Relaxed surfaces of La4Al2O (I4/mmm)

Miller indices refer to the conventional cell with roughly a = 4.8 Å, c = 16.9 Å. A slab's termination, or an adsorbate's site, needn't be the most stable one. Unless it was free, the lattice is the bulk crystal's, which may come from another functional.

A (101) slab (12 Al, 24 La and 6 O atoms), relaxed in r2SCAN with the first 16 atoms held:
42
Lattice="9.1252 0 0 2.6269 9.4332 0 0 0 29.7471" pbc="T T F"
La 8.468 0.183 12.522
La 9.782 4.899 12.522
Al 2.104 1.955 13.156
Al 3.418 6.672 13.156
La 5.058 1.133 14.045
La 6.371 5.849 14.045
O 7.812 0.366 14.874
La 8.468 2.724 14.874
O 9.125 5.082 14.874
La 9.782 7.441 14.874
La 2.754 4.315 15.702
La 4.067 9.032 15.702
Al 5.707 3.493 16.591
Al 7.021 8.21 16.591
La 7.155 0.549 17.225
La 8.468 5.265 17.225
La 3.095 9.285 8.654
O 7.371 0.477 8.834
La 9.332 7.239 8.932
O 8.038 5.37 8.955
La 8.085 3.102 9.068
La 5.387 0.94 9.933
La 6.162 6.009 10.222
Al 1.463 2.005 10.6
Al 2.783 6.967 10.621
La 3.78 3.998 11.277
La 5.37 8.711 11.77
Al 8.353 7.836 11.92
Al 6.794 3.184 11.985
Al 1.018 2.265 17.762
Al 2.086 7.046 17.827
La 5.068 6.17 17.977
La 4.031 1.45 18.47
Al 6.349 3.443 19.147
Al 7.656 7.914 19.126
La 4.277 8.872 19.525
La 2.425 4.509 19.814
La 8.852 2.346 20.679
O 8.899 0.078 20.792
La 10.232 7.643 20.815
O 9.565 4.971 20.913
La 7.344 5.597 21.093

A (112) slab (16 Al, 32 La and 8 O atoms), relaxed in r2SCAN:
56
Lattice="9.1252 0 0 0 13.8481 0 0 0 28.4528" pbc="T T F"
O 0.508 0 8.37
Al 2.03 3.617 8.967
Al 2.03 10.231 8.967
La 2.612 0 9.066
La 8.468 1.792 9.213
La 8.468 12.056 9.213
La 8.382 5.189 9.348
La 2.767 6.924 9.339
La 8.382 8.659 9.348
La 4.955 3.448 10.137
La 4.955 10.4 10.137
Al 5.774 0 10.208
Al 5.746 6.924 10.294
O 7.91 3.515 10.968
O 7.91 10.333 10.968
Al 0.723 6.924 11.798
Al 0.789 0 11.858
La 1.346 3.445 12.098
La 1.346 10.403 12.098
La 7.198 1.729 12.558
La 7.198 12.119 12.558
La 7.176 5.206 12.657
La 7.176 8.642 12.657
La 3.807 0 13.092
La 3.683 6.924 13.153
Al 4.4 3.465 13.371
Al 4.4 10.383 13.371
O 6.452 0 14.148
O 6.545 6.924 14.305
Al 8.596 3.459 15.082
Al 8.596 10.389 15.082
La 0.188 0 15.299
La 0.064 6.924 15.361
La 5.821 1.718 15.795
La 5.821 12.13 15.795
La 5.799 5.195 15.895
La 5.799 8.653 15.895
La 2.525 3.479 16.355
La 2.525 10.369 16.355
Al 3.083 6.924 16.595
Al 3.148 0 16.655
O 5.087 3.409 17.485
O 5.087 10.439 17.485
Al 7.25 0 18.159
Al 7.222 6.924 18.245
La 8.041 3.476 18.316
La 8.041 10.372 18.316
La 1.105 0 19.114
La 4.614 1.735 19.104
La 4.614 12.113 19.104
La 4.529 5.132 19.24
La 4.529 8.717 19.24
La 1.26 6.924 19.387
Al 1.841 3.307 19.486
Al 1.841 10.541 19.486
O 3.363 6.924 20.083

A (114) slab (8 Al, 16 La and 4 O atoms), relaxed in r2SCAN with the first 8 atoms held:
28
Lattice="6.9241 0 0 3.462 10.919 0 0 0 26.3478" pbc="T T F"
O 6.924 8.724 11.835
La 3.462 4.227 12.625
Al 6.924 4.77 13.07
La 5.193 7.626 13.174
La 8.655 7.626 13.174
Al 3.462 10.482 13.278
La 3.462 0.106 13.723
O 3.462 6.528 14.512
La 1.141 1.537 8.067
O 0.052 0.149 9.295
La 5.215 4.164 9.423
Al 1.938 4.141 9.769
La 6.98 6.619 10.229
La 8.543 9.991 10.266
Al 3.251 1.8 10.429
Al 3.405 6.694 10.377
La 5.105 9.814 10.571
La 6.718 2.084 11.348
La 6.718 2.249 14.999
La 8.567 5.438 15.777
Al 3.251 2.533 15.919
Al 6.867 8.558 15.97
La 5.081 5.261 16.081
La 3.518 8.633 16.119
Al 1.938 0.192 16.579
La 5.215 0.169 16.925
O 6.976 4.184 17.053
La 1.141 2.796 18.281

A (103) slab (16 Al, 32 La and 8 O atoms), relaxed in r2SCAN:
56
Lattice="9.7921 0 0 -2.448 11.1901 0 0 0 30.4163" pbc="T T F"
La -0.013 1.945 8.008
La 4.897 5.009 8.884
La -0.02 5.355 8.96
La 7.164 0.133 9.543
La 2.633 0.161 9.546
Al 2.295 3.361 9.524
O -0.005 0.368 9.646
Al 7.481 3.347 9.555
O 4.905 0.315 10.006
Al 4.847 7.871 10.155
Al 0.061 8.069 10.209
La 7.33 9.599 11.228
La 2.467 9.58 11.534
La 0.006 2.122 11.717
La 4.888 2.166 11.69
La 2.496 5.696 11.738
La 7.283 5.725 11.742
Al 2.42 0.169 12.917
Al 7.376 0.16 12.911
La 4.917 8.04 13.319
O 7.345 8.114 13.319
La -0.02 8.041 13.354
O 2.447 8.06 13.465
Al -0.003 4.689 13.741
Al 4.893 4.662 13.799
La 7.33 10.257 15.119
La 7.33 2.522 15.196
La 2.453 6.345 15.215
La 7.339 6.395 15.201
La 2.462 10.218 15.22
La 2.462 2.483 15.297
Al 4.899 8.078 16.617
Al 0.003 8.052 16.675
O 7.345 4.68 16.952
O 2.447 4.626 17.098
La 0.02 4.7 17.063
La 4.875 4.7 17.097
Al 0.028 1.381 17.499
Al 4.864 1.391 17.505
La 2.509 7.015 18.674
La 7.296 7.044 18.678
La -0.006 10.618 18.7
La 4.904 10.574 18.726
La 7.325 3.16 18.883
La 2.462 3.141 19.188
Al -0.061 4.672 20.208
Al 4.945 4.87 20.262
O 7.335 1.236 20.41
O 2.453 1.182 20.77
La -0.185 1.389 20.87
La 5.076 1.417 20.873
Al 2.311 9.393 20.861
Al 7.497 9.379 20.892
La 0.02 7.385 21.456
La 4.895 7.732 21.532
La 0.013 10.795 22.408

A (116) slab (10 Al, 20 La and 5 O atoms), relaxed in r2SCAN with the first 11 atoms held:
35
Lattice="6.9241 0 0 0 13.3848 0 0 0 26.5589" pbc="T T F"
Al 3.462 6.577 11.515
La 1.731 9.355 12.188
La 5.193 9.355 12.188
Al 0 12.133 12.86
La 3.462 3.448 13.154
O 0 8.012 13.279
La 3.462 12.576 13.405
Al 0 3.891 13.698
La 1.731 6.669 14.371
La 5.193 6.669 14.371
Al 3.462 9.447 15.044
La 5.85 1.766 8.166
O 6.912 0.159 9.131
La 3.449 8.816 9.101
Al 0.039 9.301 9.421
La 1.86 12.182 9.623
La 2.051 4.19 9.895
La 5.288 12.03 10.072
Al 5.178 3.81 10.439
Al 3.72 1.513 10.542
O 3.407 10.585 10.736
La 6.787 6.367 11.18
La 0.386 1.578 11.485
La 0.386 1.062 15.074
La 6.787 9.657 15.379
O 3.407 5.439 15.823
Al 3.72 1.126 16.017
Al 5.178 12.214 16.119
La 5.288 3.994 16.487
La 2.051 11.834 16.664
La 1.86 3.842 16.936
Al 0.039 6.723 17.138
O 6.912 2.48 17.428
La 3.449 7.208 17.458
La 5.85 0.873 18.393

A (215) slab (12 Al, 24 La and 6 O atoms), relaxed in r2SCAN with the first 16 atoms held:
42
Lattice="10.9479 0 0 -5.4739 10.0622 0 0 0 26.5627" pbc="T T F"
Al 1.095 6.077 11.394
La -3.284 9.947 11.494
La 3.284 3.573 11.712
O 8.758 3.573 11.712
La 4.379 7.262 11.93
Al 5.474 1.07 12.031
La 6.569 4.169 12.631
Al -3.284 7.269 13.231
La 8.758 1.076 13.332
La -1.095 4.765 13.55
O 4.379 4.765 13.55
La 0 8.453 13.768
Al 1.095 2.261 13.868
La 2.19 5.36 14.468
Al 3.284 8.46 15.068
La 4.379 2.267 15.169
La 0.988 1.21 8.051
La 5.803 7.647 8.558
Al -2.36 8.943 8.576
O 6.513 0.929 8.662
La 4.404 1.794 8.715
La 2.182 4.857 8.698
Al 5.366 4.799 9.612
O 2.129 2.505 9.663
La 7.844 2.479 9.652
La 1.151 9.055 9.813
Al 4.475 10.002 10.195
La -2.062 6.248 10.267
La 0.026 2.933 10.954
La 5.498 5.84 15.416
La -4.12 9.381 15.371
O -0.025 5.859 15.574
Al 7.895 3.187 15.691
Al 9.736 0.776 16.2
La -2.248 6.469 16.546
Al -1.125 9.427 16.548
La 0.156 3.527 16.778
O 6.473 7.488 16.99
La 6.976 0.611 17.324
Al 3.274 4.831 17.433
La 1.08 7.044 17.411
La 4.653 7.987 18.096

A (112) slab (8 Al, 16 La and 4 O atoms), relaxed in r2SCAN with the first 11 atoms held:
28
Lattice="6.9241 0 0 0 9.1252 0 0 0 27.5899" pbc="T T F"
Al 0 0.791 11.886
La 3.462 1.44 12.152
La 1.731 7.155 12.625
La 5.193 7.155 12.625
La 0 3.744 13.097
Al 3.462 4.394 13.364
O 0 6.498 14.226
Al 3.462 8.602 15.089
La 0 0.127 15.356
La 1.731 5.841 15.828
La 5.193 5.841 15.828
O 0 0.505 8.397
La 0 2.622 9.037
Al 3.462 2.071 9.051
La 1.761 8.456 9.283
La 5.163 8.456 9.283
La 3.462 5.026 10.117
Al 0 5.746 10.27
O 3.462 7.751 10.949
La 3.462 2.52 16.358
Al 0 3.147 16.658
O 3.462 5.037 17.448
Al 0 7.245 18.223
La 3.462 8.108 18.337
La 0 1.137 19.111
La 1.778 4.598 19.135
La 5.146 4.598 19.135
Al 3.462 1.902 19.553

A (101) slab (6 Al, 12 La and 3 O atoms), relaxed in r2SCAN with the first 7 atoms held:
21
Lattice="4.896 0 0 -2.448 8.7907 0 0 0 28.9182" pbc="T T F"
La 0 7.427 12.522
O 2.448 7.427 12.522
La 0 1.495 13.351
Al 0 4.561 14.24
La 2.448 6.745 14.874
Al 2.448 0.139 15.507
La 2.448 3.205 16.396
La 2.448 0.31 7.881
O 0 0.76 8.071
La 0 2.842 9.276
Al 0 6.158 9.547
La 2.448 8.064 10.154
Al 2.448 1.544 10.9
La 2.448 4.651 11.898
La 0 5.994 17.203
O 2.448 5.851 17.296
La 0 0.027 17.838
Al 0 3.144 18.882
La 2.448 5.329 19.698
Al 0 7.458 19.879
La 2.448 1.675 20.219

A (316) slab (32 Al, 64 La and 16 O atoms), relaxed in r2SCAN:
112
Lattice="13.3848 0 0 5.2785 22.2931 0 0 0 26.4923" pbc="T T F"
Al 7.253 10.818 8.447
La 14.429 13.164 8.437
La 9.349 18.788 8.442
Al 9.924 22.011 8.43
O 18.042 22.148 8.439
La 11.77 1.865 8.457
La 6.684 7.644 8.477
La 3.537 5.319 8.757
La 6.215 16.438 8.751
Al 6.495 4.391 9.122
Al 9.168 15.529 9.111
Al 3.893 14.503 9.419
O 13.097 14.609 9.372
La 1.501 0.155 9.533
Al 1.256 3.376 9.488
O 10.395 3.469 9.492
La 9.914 9.4 9.505
La 12.554 20.571 9.511
La 9.359 5.66 9.606
La 4.21 11.308 9.57
La 12.013 16.816 9.583
La 17.138 20.456 9.619
La 14.411 9.174 9.895
Al 6.671 19.133 10.324
O 8.096 7.653 10.434
Al 3.999 8.004 10.352
O 10.735 18.807 10.406
La 4.644 2.204 10.59
La 7.317 13.324 10.573
La 8.845 2.213 10.863
La 11.492 13.366 10.853
Al 14.712 18.593 10.921
Al 12.067 7.397 10.975
La 12.057 4.125 11.212
La 14.731 15.326 11.188
La 9.355 20.839 11.209
La 6.705 9.657 11.252
Al 14.626 11.914 11.443
Al 11.919 0.784 11.663
O 5.322 11.62 11.735
O 2.694 0.459 11.756
La 8.887 17.071 11.848
La 6.227 5.901 11.878
La 4.531 17.247 12.026
La 1.871 6.092 12.061
Al 6.834 0.007 12.207
Al 9.51 11.154 12.175
La 3.97 13.503 12.437
La 1.31 2.303 12.484
La 9.322 7.795 12.624
La 11.962 18.951 12.597
Al 11.946 15.748 12.949
Al 9.28 4.609 13.002
La 3.413 9.836 13.191
O 16.066 15.495 13.204
La 6.124 20.991 13.228
O 13.343 4.254 13.289
La 12.611 9.913 13.302
La 15.179 21.051 13.264
Al 4.078 4 13.543
Al 6.744 15.14 13.49
La 4.062 0.798 13.895
La 6.702 11.953 13.869
La 14.714 17.446 14.008
La 12.054 6.246 14.055
Al 6.514 8.595 14.317
Al 9.19 19.742 14.285
La 14.153 13.657 14.431
La 11.493 2.502 14.467
La 7.137 2.678 14.645
La 9.797 13.847 14.615
O 13.33 19.289 14.736
O 10.702 8.129 14.757
Al 17.49 18.964 14.83
Al 14.783 7.835 15.049
La 9.319 10.091 15.24
La 1.294 4.423 15.305
La 3.967 15.624 15.28
La 11.948 21.203 15.283
Al 3.958 12.352 15.517
Al 1.312 1.156 15.571
La 4.532 6.383 15.639
La 7.179 17.536 15.629
La 8.707 6.425 15.919
La 11.38 17.544 15.902
O 5.289 0.942 16.087
Al 12.025 11.745 16.141
O 7.928 12.096 16.058
Al 9.353 0.616 16.168
La 14.998 10.575 16.597
La 4.011 2.933 16.91
La 11.814 8.44 16.923
La 6.665 14.089 16.886
La 17.55 21.586 16.873
La 6.11 10.349 16.987
O 5.629 16.279 17
Al 14.768 16.373 17.004
La 14.523 19.594 16.959
La 8.749 21.471 16.981
O 2.928 5.14 17.121
Al 12.131 5.246 17.073
Al 6.856 4.22 17.381
Al 9.529 15.358 17.371
La 9.809 3.311 17.741
La 12.487 14.43 17.735
Al 8.771 8.931 18.046
La 9.34 12.105 18.015
La 4.254 17.884 18.035
La 6.675 0.961 18.051
La 1.595 6.585 18.055
O 16.645 19.894 18.054
Al 11.378 20.031 18.062

A (312) slab (28 Al, 56 La and 14 O atoms), relaxed in r2SCAN:
98
Lattice="15.0697 0 0 -4.6884 17.6379 0 0 0 26.3001" pbc="T T F"
O 10.336 16.918 8.28
Al 7.471 2.644 8.466
La 10.421 7.533 8.544
La 8.158 16.264 8.508
La 4.319 3.223 8.575
Al 5.456 11.73 8.581
La 2.078 12.027 8.574
La -3.005 15.566 8.815
La -0.476 6.72 8.853
Al 1.244 4.257 9.291
Al -1.057 12.96 9.272
O 5.949 16.043 9.273
La 6.937 9.189 9.417
La 9.372 0.325 9.507
O 9.288 5.903 9.462
La 0.245 1.088 9.809
Al 3.65 0.284 9.931
La 6.958 5.233 9.891
Al 1.389 9.12 9.889
La -1.997 9.844 9.888
La 4.496 14.239 9.928
La 10.453 3.977 10.163
La 8.144 12.604 10.358
La 0.919 15.256 10.42
La 3.291 6.463 10.493
Al 9.86 10.019 10.54
Al 12.234 1.349 10.567
O 4.81 4.121 10.705
O 2.498 12.894 10.725
Al 12.427 6.684 11.151
Al 9.898 15.323 11.254
La 6.355 1.728 11.476
La 4.145 10.62 11.451
La 2.773 2.818 11.563
La 0.484 11.625 11.591
La 9.204 7.088 11.773
La 6.8 16.05 11.769
La -0.86 4.021 11.938
La -3.149 12.814 11.909
Al 5.95 7.826 12.066
Al 3.473 16.656 12.128
O 0.676 1.691 12.209
O -1.573 10.354 12.228
La 0.064 8 12.703
La -2.29 16.823 12.711
Al 8.366 4.087 12.753
Al 6.056 12.973 12.822
La 11.512 9.175 13.146
La 13.897 0.369 13.154
La 5.17 4.772 13.15
La 2.826 13.591 13.15
Al 1.973 5.457 13.547
Al -0.404 14.209 13.478
La 10.275 1.544 13.598
La 7.941 10.358 13.589
O 9.664 7.852 14.091
O 7.224 16.828 14.072
Al 4.389 1.718 14.234
Al 2.178 10.526 14.172
La 11.2 5.523 14.362
La 8.8 14.368 14.391
La 1.135 2.456 14.527
La -1.149 11.132 14.531
La 7.567 6.726 14.737
La 5.167 15.556 14.709
La 3.984 7.816 14.824
La 1.506 16.562 14.849
Al 10.823 11.859 15.046
Al 12.983 2.859 15.149
O 5.53 5.422 15.595
O 3.153 14.287 15.575
Al -1.894 8.195 15.733
La 7.049 3.081 15.807
Al -4.209 17.162 15.76
La 4.733 11.926 15.88
La -2.493 14.577 15.942
La -0.114 5.567 16.137
Al 8.951 0.424 16.411
La 3.382 4.311 16.409
Al 6.689 9.26 16.369
La 1.155 12.943 16.372
La 7.648 17.338 16.412
La 10.094 8.456 16.492
O 1.052 3.64 16.838
La 0.967 9.219 16.793
La 3.403 0.355 16.883
Al 9.096 5.287 17.01
O -0.298 11.139 17.028
Al 6.708 14.221 17.029
La 10.816 2.824 17.447
La 8.656 11.615 17.485
La 6.02 6.32 17.725
La 3.573 15.155 17.726
Al 0.195 15.452 17.719
La -0.082 2.011 17.756
Al 2.868 6.899 17.834
La -2.507 10.918 17.792
O 10.385 10.264 18.02

A (213) slab (24 Al, 48 La and 12 O atoms), relaxed in r2SCAN with the first 34 atoms held:
84
Lattice="10.9479 0 0 -2.1896 18.1185 0 0 0 27.8837" pbc="T T F"
La 2.19 4.362 11.842
La 1.095 13.421 11.842
La 4.379 1.191 11.901
La 3.284 10.25 11.901
La 5.474 7.079 11.96
La 4.379 16.138 11.96
Al 8.758 8.13 12.726
Al 7.664 17.19 12.726
O 2.19 1.588 12.922
La 7.664 1.588 12.922
O 1.095 10.647 12.922
La 6.569 10.647 12.922
Al 5.474 4.104 13.117
Al 4.379 13.163 13.117
La 0 1.985 13.942
La 8.758 5.155 13.883
La -1.095 11.044 13.942
La 7.664 14.215 13.883
La 1.095 7.873 14.001
La 0 16.932 14.001
Al 4.379 8.924 14.766
Al 3.284 17.983 14.766
La 3.284 2.381 14.962
O 8.758 2.381 14.962
La 2.19 11.441 14.962
O 7.664 11.441 14.962
Al 1.095 4.898 15.158
Al 0 13.957 15.158
La 4.379 5.949 15.924
La 3.284 15.008 15.924
La 6.569 2.778 15.982
La 7.664 8.667 16.041
La 5.474 11.838 15.982
La 6.569 17.726 16.041
La -0.199 17.706 7.825
La 2.505 14.67 8.379
La 5.557 0.07 8.748
La 3.649 5.309 8.718
La 4.277 9.088 8.838
Al 6.44 6.568 8.917
Al 5.445 15.699 8.935
O -2.045 17.611 8.997
Al 3.281 2.276 9.074
Al 2.466 11.761 9.326
O 9.73 8.533 9.389
La 8.881 0.386 9.693
La 7.651 9.448 9.669
La 6.668 3.585 10.046
La 9.857 6.422 10.009
La 5.505 12.707 10.012
La 8.65 15.444 10.193
Al 1.156 16.485 10.583
Al 2.307 7.349 10.724
La 0.126 9.887 10.691
O 6.612 0.777 10.771
O 5.477 9.793 10.769
La 1.092 0.836 10.92
Al 9.804 3.269 11.188
Al 8.767 12.317 11.153
Al 1.086 0.711 16.73
Al 0.049 9.76 16.695
La 8.761 12.192 16.964
O 4.376 3.235 17.114
O 3.241 12.251 17.113
La 9.727 3.141 17.193
Al 7.547 5.679 17.159
Al 6.507 14.662 17.3
La -0.986 15.703 17.69
La 3.185 9.444 17.838
La 4.348 0.321 17.872
La -0.004 6.606 17.875
La 2.202 3.581 18.215
La 0.972 12.642 18.191
O 0.123 4.495 18.495
Al 7.387 1.268 18.558
Al 6.572 10.753 18.81
O -1.239 13.536 18.886
Al 2.219 15.448 18.949
La 5.576 3.94 19.045
Al 3.413 6.46 18.966
La 4.296 12.958 19.135
La 6.204 7.719 19.165
La 5.158 16.477 19.504
La 7.863 13.441 20.059
